Relaxed crystal structures

Si2B2O7 (Pmn21), relaxed in r2SCAN:
{"group": "Pmn2_1", "cell": {"a": 11.892, "b": 4.764, "c": 4.365}, "sites": [["Si", "4b", 0.373, 0.1644, 0.975], ["B", "4b", 0.2457, 0.6648, 0.9967], ["O", "2a", 0, 0.7784, 0.5796], ["O", "4b", 0.3383, 0.8467, 0.0399], ["O", "4b", 0.3577, 0.2516, 0.6224], ["O", "4b", 0.2205, 0.6172, 0.649]]}

WSi2O7 (Pa-3), relaxed in r2SCAN:
{"group": "Pa-3", "cell": {"a": 8.273}, "sites": [["W", "4a", 0, 0, 0], ["Si", "8c", 0.388, 0.388, 0.388], ["O", "4b", 0.5, 0.5, 0.5], ["O", "24d", 0.4382, 0.2009, 0.41]]}

Ta2Si4O13 (P321), relaxed in r2SCAN:
{"group": "P321", "cell": {"a": 5.388, "c": 12.287}, "sites": [["Ta", "2d", "1/3", "2/3", 0.3261], ["Si", "2d", "1/3", "2/3", 0.0395], ["Si", "2d", "1/3", "2/3", 0.6161], ["O", "2d", "1/3", "2/3", 0.1711], ["O", "2d", "1/3", "2/3", 0.4868], ["O", "3e", 0.4988, 0, 0], ["O", "6g", 0.6454, 0.6008, 0.3332]]}

ZrSiO4 (I41/amd), relaxed in PBEsol:
{"group": "I4_1/amd", "origin": 2, "cell": {"a": 6.616, "c": 5.977}, "sites": [["Zr", "4a", 0, 0.75, 0.125], ["Si", "4b", 0, 0.25, 0.375], ["O", "16h", 0, 0.0656, 0.194]]}

SiO2 (C2/c), relaxed in PBEsol:
{"group": "C2/c", "cell": {"a": 7.176, "b": 12.44, "c": 7.21, "beta": 120.32}, "sites": [["Si", "8f", 0.1406, 0.1086, 0.0725], ["Si", "8f", 0.5073, 0.1584, 0.5412], ["O", "4a", 0, 0, 0], ["O", "4e", 0.5, 0.1158, 0.75], ["O", "8f", 0.2645, 0.1239, 0.9381], ["O", "8f", 0.3125, 0.1032, 0.3282], ["O", "8f", 0.019, 0.2114, 0.4776]]}
